Relaxed structures from a DFT study of an Al dangling bond (backed by three N) near the interface of Si3N4 on the polar faces of Al0.25Ga0.75N

They can include metastable forms and reference structures, such as a clean host or a free molecule. Learned potentials proposed many of the starting structures, and made any amorphous part.

A reaction's end (Al20Ga55H23N146Si50), relaxed in r2SCAN:
294
Lattice="11.4786 0 0 -0.4415 11.4701 0 -0.3003 -0.2072 23.7841" pbc="T T T"
H 7.276 10.322 0.019
N 10.196 1.201 0.476
N 0.042 6.631 0.54
N 9.173 4.408 0.681
N 6.99 1.982 0.783
N 3.831 2.717 0.833
N 0.749 3.523 0.839
N 6.089 5.028 0.766
N 2.125 8.9 0.838
N 10.563 9.682 0.817
N 4.303 11.082 0.778
N 1.636 0.419 0.944
N 3.101 5.807 0.944
N 8.304 7.372 0.917
N 5.243 8.044 0.907
N 7.468 10.425 1.005
Ga 8.741 2.499 1.242
Ga 10.14 7.859 1.328
Al 9.25 10.97 1.311
Ga 6.535 0.28 1.421
Ga 3.359 0.896 1.437
Al 0.404 1.68 1.354
Ga 5.687 3.19 1.395
Ga 10.951 4.873 1.398
Ga 7.835 5.573 1.443
Al 4.764 6.271 1.447
Ga 1.791 7.05 1.372
Al 0.84 10.19 1.41
Ga 2.578 4.099 1.455
Ga 6.987 8.634 1.538
Ga 3.901 9.332 1.493
N 9.23 10.94 3.229
N 0.36 1.757 3.271
N 8.791 2.517 3.251
N 10.966 4.848 3.311
N 10.105 7.844 3.288
N 0.863 10.079 3.321
N 6.528 0.209 3.369
N 3.492 0.958 3.384
N 5.662 3.324 3.355
N 2.577 4.059 3.404
N 7.826 5.549 3.366
N 4.825 6.331 3.369
N 1.737 7.115 3.37
N 6.949 8.615 3.446
N 3.898 9.323 3.419
Ga 1.685 0.448 3.919
Ga 10.099 1.245 3.94
Ga 6.998 2.017 3.928
Ga 9.204 4.289 3.949
Al 3.043 5.831 3.923
Ga 10.55 9.651 3.926
Ga 3.903 2.757 3.988
Ga 0.806 3.52 3.966
Al 6.088 5.059 3.971
Ga -0.031 6.611 3.99
Ga 8.334 7.345 3.972
Al 5.218 8.081 4.01
Al 2.138 8.859 3.994
Ga 7.457 10.437 3.964
Ga 4.345 11.147 4.032
N 1.697 0.464 5.894
N 10.101 1.232 5.893
N 6.989 1.962 5.899
N 3.897 2.755 5.932
N 0.778 3.547 5.922
N 9.257 4.304 5.899
N 6.109 5.046 5.857
N 3.001 5.846 5.851
N -0.028 6.561 5.942
N 8.34 7.364 5.908
N 5.194 8.133 5.889
N 2.167 8.856 5.896
N 10.541 9.654 5.878
N 7.426 10.459 5.916
N 4.371 11.134 5.986
Al 6.553 0.217 6.527
Ga 8.763 2.504 6.509
Ga 5.672 3.263 6.534
Ga 2.571 4.055 6.527
Al 10.986 4.805 6.524
Ga 7.877 5.561 6.494
Ga 4.777 6.324 6.516
Al 1.724 7.099 6.492
Ga 10.117 7.877 6.531
Ga 6.981 8.646 6.499
Al 3.896 9.368 6.52
Ga 9.216 10.918 6.536
Ga 3.456 0.969 6.565
Ga 0.388 1.741 6.561
Ga 0.835 10.149 6.551
N 6.545 0.22 8.43
N 8.758 2.508 8.45
N 10.998 4.793 8.421
N 7.832 5.559 8.429
N 1.73 7.103 8.382
N 6.951 8.628 8.442
N 3.927 9.332 8.41
N 3.428 1.008 8.535
N 0.423 1.703 8.534
N 5.634 3.289 8.493
N 2.612 4.012 8.493
N 4.832 6.321 8.474
N 10.113 7.915 8.472
N 0.853 10.197 8.526
N 9.221 10.916 8.484
Ga 9.203 4.316 9.028
Al 6.113 5.039 9.049
Ga -0.034 6.607 9.029
Ga 8.321 7.364 9.014
Al 5.229 8.095 9.028
Ga 10.086 1.238 9.102
Ga 6.984 2.002 9.095
Al 3.904 2.768 9.107
Ga 0.843 3.518 9.146
Ga 3.026 5.823 9.089
Ga 2.16 8.862 9.116
Ga 7.439 10.409 9.076
Ga 4.321 11.135 9.05
Al 1.722 0.457 9.175
Ga 10.564 9.697 9.191
N 6.135 5.012 10.938
N 8.351 7.388 10.922
N 5.22 8.097 10.914
N 10.064 1.3 11.036
N 3.909 2.78 11.018
N 9.197 4.319 10.95
N 2.972 5.857 11.036
N -0.011 6.647 10.951
N 7.451 10.409 11.031
N 4.281 11.047 10.994
N 1.71 0.46 11.116
N 7.041 1.982 11.066
N 2.189 8.814 11.084
N 0.818 3.492 11.155
N 10.568 9.763 11.211
Ga 10.966 4.873 11.532
Ga 6.492 0.156 11.584
Ga 3.522 0.974 11.646
Al 8.789 2.584 11.577
Ga 7.866 5.629 11.583
Ga 4.795 6.284 11.556
Ga 10.104 7.908 11.606
Ga 6.993 8.604 11.566
Al 3.94 9.27 11.614
Al 0.337 1.697 11.671
Ga 5.688 3.249 11.652
Al 1.673 7.081 11.68
Ga 2.603 4.088 11.788
Ga 9.138 11.035 11.766
Ga 0.949 10.116 11.877
H 0.04 1.386 13.222
H 4.086 1.16 13.292
H 2.351 2.219 13.276
N 6.109 -0.09 13.398
N 8.944 2.953 13.382
N 5.021 6.13 13.45
H 1.858 1.688 13.466
N 10.791 5.211 13.456
N 8.077 5.781 13.496
N 9.994 7.829 13.499
N 6.985 8.295 13.452
N 1.391 7.166 13.55
N 4.057 8.702 13.559
N 5.581 3.179 13.705
N 2.953 4.335 13.665
N 9.022 -0.005 13.799
N 1.576 9.846 13.823
H -0.021 4.543 13.875
Si 9.143 4.572 13.935
H 4.266 9.639 13.945
H 6.547 3.405 13.963
Si 8.396 7.424 14.009
Si 5.493 7.635 14.044
Si -0.215 6.85 14.121
Si 4.566 4.677 14.205
Si 5.504 1.279 14.341
H 0.401 2.654 14.303
Si 2.386 8.352 14.32
H 9.325 10.978 14.349
Si 6.954 11.173 14.482
Si 8.805 1.722 14.555
N 0.538 3.391 15.001
N 7.21 1.376 15.083
Si 2.166 3.911 15.117
Si 0.875 10.593 15.122
N 1.496 0.796 15.396
N 10.65 10.634 15.546
N 9.191 4.327 15.603
N 3.352 2.725 15.687
N 8.462 7.857 15.718
N 4.626 0.427 15.751
N 10.066 1.836 15.772
N 5.685 7.656 15.757
N 6.589 10.176 15.797
N 4.703 4.83 15.941
N -0.387 6.795 15.874
Si 10.598 3.456 16.029
N 2.803 8.048 16.008
Si -0.136 0.799 16.142
Si 3.009 1.165 16.147
H 9.033 5.121 16.209
N 1.943 5.252 16.253
Si 7.033 8.589 16.302
Si 4.529 3.33 16.817
Si 9.8 7.585 16.755
Si 4.367 7.926 16.751
N 1.273 10.016 16.76
Si 5.257 10.86 16.769
H 6.388 2.028 16.887
Si 0.492 5.75 17.01
Si 3.442 5.387 17.054
Si -0.377 10.195 17.167
N 4.242 9.569 17.396
N 11.063 4.206 17.47
Si 2.505 9.163 17.457
N 5.68 2.342 17.559
H 6.804 6.045 17.695
N 2.587 1.345 17.794
N 10.292 8.912 17.807
N -0.161 0.314 17.868
N 9.393 6.433 17.946
N 6.849 0.117 18.03
N 3.49 3.99 18.043
N 4.05 6.696 17.953
N 7.081 8.761 18.015
H 2.022 0.612 18.196
N 0.599 6.743 18.447
H 8.742 2.135 18.498
Si 7.922 5.991 18.651
Si 7.364 10.356 18.737
Si 2.662 2.729 18.792
Si 10.054 3.883 18.911
Si 5.912 1.273 18.999
N 9.631 2.203 18.987
N 8.348 4.426 19.197
Si 10.561 6.509 19.23
N 2.101 8.845 19.195
Si 10.349 0.682 19.285
N 8.968 10.667 19.372
Si 10.102 9.293 19.508
Si 6.495 8.122 19.578
Si 4.268 6.277 19.677
N 4.972 -0.06 19.811
N 1.284 3.024 19.82
Si 1.6 7.264 19.797
N 10.921 4.974 19.937
N 3.792 2.308 19.991
N 5.418 4.904 20.018
N 2.559 5.854 20.129
N 7.493 6.859 20.107
N 4.887 7.921 20.129
N 6.388 2.478 20.219
N 9.896 7.766 20.18
N 6.631 9.753 20.177
Si 7.103 4.043 20.292
N 2.135 0.316 20.368
Si 1.712 10.061 20.44
Si 1.117 4.65 20.469
N -0.034 9.886 20.461
Si 4.885 3.372 20.609
Si 3.768 0.744 20.652
Si 4.776 9.738 20.659
Si 1.12 1.595 20.909
N 10.98 0.934 21.002
H -0.392 10.701 20.975
Si 8.688 7.371 21.328
N 0.703 7.367 21.42
H 0.163 8.232 21.379
N 3.133 9.876 21.534
Si 7.255 10.093 21.774
N 8.362 0.283 22.019
N 7.344 4.316 22.034
N 0.77 4.828 22.185
N 9.542 6.028 22.221
N 8.201 8.746 22.18
N 4.067 0.942 22.332
N 4.506 3.648 22.269
N 5.526 10.148 22.265
H 7.558 0.827 22.357
Si 9.802 1.256 22.376
N 1.663 2.296 22.396
N 10.104 3.035 22.381
H 5.472 6.141 22.393
Si -0.165 6.241 22.503
Si 8.954 4.403 22.689
Si 5.763 4.75 22.796
Si 4.045 10.828 22.811
Si 3.419 2.414 22.896
Si 0.366 3.349 22.899
H 1.901 8.672 23.6
H 10.211 9.453 23.577
H 7.946 7.324 23.69
H 4.972 7.896 23.67

A reaction's end (Al20Ga55H23N146Si50), relaxed in r2SCAN under constraints:
294
Lattice="11.4786 0 0 -0.4415 11.4701 0 -0.3003 -0.2072 23.7841" pbc="T T T"
H 7.274 10.308 0.014
N 10.196 1.202 0.47
N 0.041 6.632 0.54
N 9.172 4.41 0.68
N 6.989 1.981 0.773
N 3.83 2.717 0.833
N 0.748 3.523 0.837
N 6.087 5.027 0.767
N 2.125 8.897 0.83
N 10.562 9.68 0.811
N 4.301 11.082 0.773
N 1.635 0.416 0.935
N 3.102 5.805 0.935
N 8.302 7.369 0.916
N 5.243 8.041 0.901
N 7.467 10.421 0.998
Ga 8.739 2.499 1.24
Al 0.405 1.678 1.349
Ga 10.138 7.857 1.327
Al 9.249 10.967 1.304
Ga 6.537 0.278 1.415
Ga 3.357 0.894 1.433
Ga 5.688 3.188 1.394
Ga 10.95 4.873 1.399
Ga 7.833 5.571 1.445
Al 4.761 6.269 1.447
Ga 1.792 7.048 1.369
Al 0.84 10.186 1.402
Ga 2.578 4.1 1.454
Ga 6.985 8.631 1.536
Ga 3.901 9.329 1.485
N 8.79 2.512 3.246
N 9.228 10.933 3.221
N 0.359 1.751 3.263
N 10.965 4.841 3.308
N 10.103 7.836 3.285
N 0.863 10.07 3.312
N 6.529 0.202 3.36
N 3.493 0.951 3.377
N 5.663 3.317 3.35
N 2.576 4.054 3.399
N 7.825 5.543 3.365
N 4.824 6.325 3.367
N 1.737 7.106 3.364
N 6.947 8.608 3.443
N 3.899 9.315 3.41
Ga 1.685 0.44 3.91
Ga 10.098 1.237 3.932
Ga 6.997 2.008 3.925
Ga 9.203 4.282 3.948
Al 3.042 5.824 3.924
Ga 10.548 9.643 3.919
Ga 3.903 2.752 3.98
Ga 0.806 3.513 3.96
Al 6.087 5.053 3.97
Ga -0.031 6.603 3.987
Ga 8.331 7.338 3.971
Al 5.217 8.073 4.009
Al 2.139 8.849 3.986
Ga 7.456 10.429 3.959
Ga 4.347 11.137 4.024
N 3.001 5.835 5.848
N 1.699 0.451 5.88
N 10.098 1.219 5.883
N 6.988 1.949 5.894
N 3.898 2.748 5.92
N 0.778 3.534 5.914
N 9.256 4.293 5.896
N 6.108 5.037 5.854
N -0.026 6.545 5.937
N 8.335 7.352 5.906
N 5.194 8.121 5.889
N 2.17 8.84 5.885
N 10.538 9.639 5.867
N 7.425 10.446 5.909
N 4.377 11.117 5.973
Al 6.554 0.202 6.525
Ga 3.465 0.957 6.542
Ga 0.387 1.728 6.544
Ga 8.762 2.492 6.502
Ga 5.672 3.253 6.528
Ga 2.57 4.043 6.522
Al 10.987 4.789 6.522
Ga 7.875 5.549 6.494
Ga 4.776 6.312 6.518
Al 1.724 7.087 6.492
Ga 10.115 7.858 6.521
Ga 6.979 8.637 6.503
Al 3.895 9.356 6.52
Ga 0.836 10.131 6.53
Ga 9.213 10.904 6.528
N 6.551 0.203 8.429
N 8.756 2.495 8.442
N 11 4.767 8.421
N 7.83 5.541 8.429
N 1.729 7.087 8.382
N 6.949 8.618 8.448
N 3.923 9.318 8.41
N 3.447 0.994 8.496
N 0.421 1.68 8.515
N 5.636 3.278 8.485
N 2.61 3.994 8.485
N 4.829 6.306 8.477
N 10.109 7.883 8.457
N 0.853 10.173 8.492
N 9.217 10.898 8.474
Ga 9.202 4.3 9.028
Al 6.11 5.025 9.049
Ga -0.033 6.583 9.026
Ga 8.317 7.348 9.01
Al 5.224 8.083 9.031
Al 1.746 0.434 9.11
Ga 10.079 1.22 9.08
Ga 6.982 1.987 9.084
Al 3.905 2.748 9.093
Ga 0.846 3.487 9.14
Ga 3.021 5.804 9.093
Ga 2.151 8.851 9.125
Ga 7.443 10.399 9.095
Ga 4.324 11.122 9.056
Ga 10.566 9.667 9.161
N 6.13 4.996 10.944
N 8.339 7.366 10.92
N 5.21 8.083 10.918
N 1.757 0.436 11.006
N 10.046 1.291 11.022
N 3.912 2.761 10.993
N 9.195 4.302 10.954
N 2.959 5.826 11.042
N -0.009 6.602 10.951
N 4.29 11.038 10.996
N 7.036 1.975 11.056
N 2.163 8.812 11.091
N 10.558 9.697 11.14
N 7.465 10.408 11.061
N 0.816 3.408 11.163
Ga 10.979 4.827 11.527
Ga 6.489 0.155 11.591
Al 0.35 1.537 11.555
Al 8.772 2.571 11.569
Ga 5.671 3.225 11.622
Ga 7.861 5.613 11.582
Ga 4.782 6.268 11.555
Ga 10.102 7.871 11.583
Ga 6.989 8.597 11.56
Al 3.916 9.263 11.602
Ga 3.505 0.956 11.677
Al 1.669 7.072 11.679
Ga 2.603 4.035 11.786
Ga 9.209 11.009 11.782
Ga 0.883 10.161 11.9
H 0.088 0.15 12.799
H 11.161 2.455 13.144
H 3.674 1.115 13.263
H -0.123 1.731 13.32
N 6.086 0.032 13.424
N 8.907 2.949 13.389
N 10.796 5.183 13.461
N 8.074 5.777 13.502
N 5.015 6.117 13.454
N 9.996 7.812 13.486
N 6.98 8.29 13.452
N 1.396 7.147 13.557
N 4.056 8.696 13.559
N 5.566 3.147 13.724
N 2.952 4.294 13.664
N 8.998 0.02 13.829
N 1.575 9.827 13.829
H 6.542 3.391 13.934
H -0.015 4.52 13.886
Si 9.14 4.569 13.939
H 4.255 9.633 13.949
Si 8.397 7.424 14.005
Si 5.488 7.628 14.043
Si -0.212 6.84 14.117
Si 4.561 4.667 14.21
Si 2.38 8.349 14.323
H 9.297 10.99 14.37
Si 5.59 1.357 14.454
Si 6.938 11.196 14.494
Si 8.803 1.736 14.586
H 0.625 2.547 14.596
N 0.585 3.427 15.087
Si 2.199 3.959 15.149
Si 0.864 10.621 15.089
N 7.233 1.399 15.172
N 1.478 0.84 15.34
N 9.2 4.33 15.611
N 10.649 10.646 15.559
N 3.361 2.752 15.712
N 8.464 7.873 15.714
N 4.635 0.476 15.769
N 10.1 1.861 15.755
N 5.682 7.665 15.758
N 6.573 10.187 15.793
N 4.706 4.842 15.947
N -0.386 6.801 15.874
N 2.803 8.068 16.018
Si 2.993 1.191 16.132
Si 10.614 3.482 16.059
Si -0.137 0.801 16.163
H 9.028 5.128 16.209
N 1.965 5.305 16.268
Si 7.03 8.599 16.296
N 1.294 10.076 16.748
Si 4.533 3.35 16.843
Si 9.802 7.597 16.754
Si 4.369 7.946 16.756
Si 5.256 10.879 16.781
H 6.418 2.074 16.928
Si 0.502 5.777 17.021
Si 3.459 5.414 17.071
Si -0.356 10.204 17.17
Si 2.505 9.192 17.447
N 4.242 9.592 17.397
N 11.063 4.237 17.494
N 5.691 2.375 17.585
H 6.807 6.052 17.695
N 2.564 1.371 17.779
N 10.31 8.922 17.808
N -0.158 0.325 17.876
N 6.848 0.133 18.034
N 9.392 6.451 17.951
N 4.072 6.718 17.964
N 7.08 8.777 18.011
N 3.491 4.016 18.059
H 2.034 0.626 18.204
H 8.723 2.16 18.547
N 0.599 6.763 18.457
Si 7.922 6.004 18.654
Si 7.365 10.371 18.737
Si 2.659 2.747 18.791
Si 10.055 3.903 18.927
Si 5.91 1.288 19.013
N 9.638 2.22 18.985
N 8.349 4.441 19.207
Si 10.56 6.527 19.236
N 2.099 8.866 19.187
Si 10.349 0.696 19.291
N 8.97 10.68 19.367
Si 10.105 9.307 19.507
Si 6.496 8.138 19.577
Si 4.274 6.294 19.687
N 4.972 -0.051 19.811
N 1.288 3.042 19.826
Si 1.602 7.285 19.802
N 3.802 2.312 19.975
N 5.42 4.915 20.025
N 10.922 4.996 19.95
N 2.562 5.876 20.134
N 7.491 6.873 20.107
N 4.89 7.938 20.137
N 6.392 2.489 20.233
N 9.893 7.783 20.184
N 6.633 9.767 20.175
Si 7.102 4.058 20.302
N 2.134 0.332 20.36
Si 1.712 10.076 20.436
Si 1.121 4.669 20.476
N -0.033 9.9 20.461
Si 4.885 3.381 20.611
Si 3.767 0.753 20.651
Si 4.776 9.749 20.659
Si 1.121 1.608 20.909
N 10.981 0.945 21.003
H -0.392 10.712 20.979
Si 8.687 7.385 21.331
N 0.703 7.381 21.424
H 0.161 8.245 21.385
N 3.131 9.889 21.53
Si 7.254 10.108 21.774
N 8.361 0.296 22.013
N 7.343 4.33 22.039
N 0.774 4.839 22.19
N 9.54 6.04 22.223
N 8.198 8.76 22.18
N 4.065 0.951 22.329
N 4.5 3.656 22.268
N 5.524 10.161 22.261
H 7.558 0.838 22.358
Si 9.801 1.266 22.378
N 1.663 2.305 22.395
N 10.104 3.046 22.378
H 5.466 6.148 22.399
Si -0.166 6.25 22.506
Si 8.953 4.413 22.692
Si 5.758 4.757 22.799
Si 4.043 10.837 22.81
Si 3.417 2.421 22.898
Si 0.366 3.358 22.899
H 1.9 8.666 23.592
H 10.206 9.447 23.571
H 7.943 7.316 23.689
H 4.972 7.889 23.665

A reaction's end (Al20Ga55H23N146Si50), relaxed in r2SCAN:
294
Lattice="11.4786 0 0 -0.4415 11.4701 0 -0.3003 -0.2072 23.7841" pbc="T T T"
H 7.269 10.325 0.017
N 10.195 1.202 0.476
N 0.04 6.633 0.539
N 9.171 4.409 0.68
N 6.989 1.983 0.778
N 3.83 2.718 0.833
N 0.748 3.523 0.838
N 6.088 5.029 0.764
N 2.124 8.902 0.832
N 10.561 9.684 0.814
N 4.303 11.083 0.777
N 1.634 0.42 0.94
N 3.1 5.808 0.94
N 8.301 7.373 0.915
N 5.242 8.045 0.903
N 7.466 10.427 1.002
Ga 8.739 2.5 1.24
Ga 10.138 7.86 1.325
Al 9.248 10.971 1.308
Ga 6.535 0.282 1.421
Ga 3.357 0.897 1.434
Al 0.403 1.681 1.352
Ga 5.687 3.191 1.393
Ga 10.949 4.875 1.397
Ga 7.833 5.575 1.441
Al 4.763 6.273 1.443
Ga 1.79 7.052 1.367
Al 0.838 10.191 1.405
Ga 2.577 4.101 1.452
Ga 6.985 8.636 1.536
Ga 3.9 9.333 1.489
N 8.789 2.517 3.248
N 9.227 10.941 3.226
N 0.358 1.758 3.267
N 10.964 4.849 3.308
N 10.102 7.846 3.285
N 0.861 10.079 3.317
N 6.527 0.21 3.368
N 3.49 0.957 3.379
N 5.663 3.324 3.351
N 2.576 4.06 3.399
N 7.824 5.55 3.363
N 4.825 6.333 3.365
N 1.736 7.117 3.363
N 6.947 8.617 3.444
N 3.897 9.323 3.414
Ga 1.684 0.448 3.914
Ga 10.097 1.245 3.937
Ga 6.997 2.017 3.928
Ga 9.2 4.289 3.945
Al 3.043 5.834 3.916
Ga 10.547 9.653 3.923
Ga 3.904 2.757 3.981
Ga 0.805 3.521 3.96
Al 6.087 5.06 3.968
Ga -0.032 6.614 3.982
Ga 8.331 7.346 3.969
Al 5.216 8.082 4.008
Al 2.137 8.86 3.989
Ga 7.455 10.438 3.963
Ga 4.344 11.147 4.029
N 3.002 5.851 5.841
N 1.695 0.464 5.887
N 10.098 1.232 5.889
N 6.99 1.962 5.899
N 3.899 2.753 5.922
N 0.777 3.549 5.915
N 9.252 4.303 5.894
N 6.107 5.046 5.854
N -0.028 6.564 5.931
N 8.335 7.363 5.904
N 5.193 8.134 5.887
N 2.166 8.857 5.891
N 10.537 9.656 5.875
N 7.423 10.459 5.916
N 4.371 11.133 5.98
Al 6.549 0.217 6.527
Ga 8.763 2.503 6.51
Ga 5.671 3.263 6.53
Ga 2.576 4.058 6.51
Al 10.981 4.809 6.509
Ga 7.874 5.561 6.492
Ga 4.776 6.325 6.513
Al 1.723 7.1 6.485
Ga 10.114 7.875 6.521
Ga 6.978 8.647 6.499
Al 3.895 9.37 6.519
Ga 0.834 10.149 6.542
Ga 9.212 10.921 6.537
Ga 3.455 0.968 6.557
Ga 0.387 1.742 6.551
N 6.539 0.22 8.431
N 10.988 4.802 8.402
N 7.829 5.555 8.428
N 1.729 7.101 8.375
N 6.948 8.629 8.443
N 3.925 9.333 8.409
N 3.426 1.007 8.52
N 0.422 1.709 8.525
N 8.762 2.505 8.454
N 5.635 3.287 8.489
N 2.623 4.017 8.467
N 4.833 6.321 8.472
N 10.106 7.91 8.459
N 0.851 10.195 8.514
N 9.214 10.92 8.489
Ga 9.202 4.316 9.027
Al 6.11 5.036 9.048
Ga -0.037 6.609 9.019
Ga 8.317 7.362 9.01
Al 5.226 8.096 9.027
Ga 10.093 1.24 9.107
Ga 6.984 2.001 9.091
Al 3.901 2.763 9.097
Ga 0.849 3.541 9.097
Ga 3.027 5.822 9.085
Ga 2.157 8.861 9.108
Ga 7.429 10.412 9.079
Ga 4.312 11.139 9.063
Al 1.722 0.457 9.16
Ga 10.561 9.688 9.172
N 6.132 5.005 10.942
N -0.013 6.65 10.943
N 8.344 7.381 10.919
N 5.215 8.094 10.915
N 3.904 2.772 10.998
N 9.198 4.314 10.952
N 2.973 5.853 11.033
N 7.43 10.415 11.042
N 4.263 11.055 11.004
N 1.687 0.465 11.088
N 10.086 1.303 11.063
N 7.044 1.983 11.064
N 0.833 3.543 11.074
N 2.185 8.81 11.078
N 10.559 9.74 11.17
Ga 10.969 4.879 11.519
Ga 6.465 0.172 11.593
Al 0.381 1.773 11.585
Al 8.79 2.581 11.585
Ga 5.672 3.234 11.63
Ga 7.863 5.623 11.584
Ga 4.789 6.279 11.556
Ga 10.1 7.9 11.593
Ga 6.987 8.599 11.563
Al 3.932 9.272 11.61
Ga 3.478 0.977 11.706
Al 1.673 7.075 11.676
Ga 9.138 11.021 11.731
Ga 2.608 4.072 11.776
Ga 0.944 10.117 11.856
H 0.359 1.814 13.17
H 0.069 0.265 13.254
H 3.724 1.136 13.289
H -0.57 11.001 13.259
N 6.072 0.012 13.421
N 8.931 2.944 13.393
N 10.793 5.2 13.45
N 8.079 5.776 13.5
N 5.007 6.111 13.454
N 1.398 7.145 13.549
N 9.996 7.825 13.491
N 6.98 8.284 13.45
N 4.061 8.691 13.559
N 5.563 3.147 13.72
N 2.942 4.281 13.657
N 8.984 0.001 13.817
N 1.579 9.817 13.836
H 6.535 3.392 13.945
H -0.016 4.538 13.874
Si 9.146 4.566 13.938
Si 8.399 7.422 14.008
Si 5.491 7.619 14.045
H 4.259 9.625 13.956
Si -0.212 6.843 14.117
Si 4.547 4.659 14.209
H 0.439 2.691 14.291
Si 2.387 8.337 14.324
Si 5.572 1.346 14.444
H 9.262 10.962 14.376
Si 6.927 11.192 14.492
Si 8.812 1.725 14.579
N 0.544 3.405 15.028
Si 2.166 3.907 15.125
Si 0.887 10.585 15.131
N 7.228 1.394 15.151
N 1.498 0.797 15.373
N 9.196 4.32 15.607
N 10.659 10.624 15.58
N 3.357 2.734 15.705
N 8.466 7.869 15.716
N 4.636 0.457 15.773
N 10.085 1.832 15.77
N 5.69 7.652 15.758
N 6.57 10.178 15.791
N 4.7 4.832 15.943
N -0.386 6.795 15.872
Si 10.608 3.456 16.038
N 2.808 8.042 16.015
Si 3 1.174 16.14
Si -0.121 0.794 16.155
H 9.036 5.114 16.212
N 1.948 5.26 16.254
Si 7.033 8.593 16.297
Si 4.528 3.339 16.837
Si 9.805 7.591 16.756
Si 4.373 7.925 16.753
N 1.291 10.029 16.775
Si 5.255 10.864 16.783
H 6.413 2.062 16.923
Si 0.494 5.752 17.01
Si 3.441 5.394 17.058
Si -0.359 10.196 17.19
N 4.245 9.569 17.398
N 11.063 4.209 17.478
Si 2.512 9.159 17.465
N 5.687 2.363 17.581
H 6.807 6.045 17.694
N 2.578 1.354 17.789
N 10.305 8.91 17.819
N -0.148 0.319 17.886
N 9.394 6.437 17.945
N 6.848 0.121 18.035
N 4.058 6.699 17.958
N 7.082 8.768 18.012
N 3.487 4.002 18.055
H 2.028 0.616 18.202
N 0.603 6.743 18.45
H 8.73 2.139 18.53
Si 7.923 5.992 18.65
Si 7.366 10.36 18.74
Si 2.66 2.733 18.794
Si 10.055 3.885 18.916
Si 5.91 1.277 19.01
N 9.633 2.205 18.993
N 8.348 4.428 19.199
Si 10.562 6.511 19.23
N 2.104 8.844 19.201
Si 10.352 0.684 19.293
N 8.971 10.669 19.374
Si 10.103 9.293 19.516
Si 6.496 8.125 19.576
Si 4.271 6.278 19.681
N 4.972 -0.062 19.813
N 1.286 3.026 19.826
Si 1.601 7.264 19.802
N 10.922 4.978 19.941
N 3.799 2.305 19.983
N 5.421 4.904 20.021
N 2.562 5.857 20.135
N 7.493 6.861 20.105
N 4.889 7.924 20.132
N 6.392 2.478 20.231
N 9.897 7.765 20.185
N 6.633 9.754 20.178
Si 7.104 4.046 20.296
N 2.135 0.317 20.369
Si 1.713 10.061 20.445
Si 1.118 4.652 20.473
N -0.033 9.886 20.469
Si 4.886 3.371 20.611
Si 3.768 0.743 20.653
Si 4.777 9.737 20.662
Si 1.121 1.595 20.912
N 10.982 0.933 21.008
H -0.39 10.702 20.982
Si 8.688 7.37 21.329
N 0.704 7.367 21.423
H 0.165 8.233 21.383
N 3.134 9.877 21.538
Si 7.256 10.094 21.775
N 8.362 0.283 22.019
N 7.343 4.321 22.036
N 0.771 4.829 22.187
N 9.541 6.028 22.223
N 8.201 8.746 22.18
N 4.067 0.944 22.332
N 4.503 3.65 22.268
N 5.527 10.149 22.266
H 7.558 0.827 22.356
Si 9.802 1.257 22.379
N 1.663 2.296 22.398
N 10.103 3.037 22.381
H 5.468 6.144 22.392
Si -0.167 6.241 22.503
Si 8.953 4.404 22.69
Si 5.76 4.753 22.795
Si 4.046 10.831 22.812
Si 3.418 2.415 22.897
Si 0.366 3.35 22.899
H 1.901 8.675 23.595
H 10.208 9.454 23.573
H 7.943 7.326 23.688
H 4.972 7.898 23.666
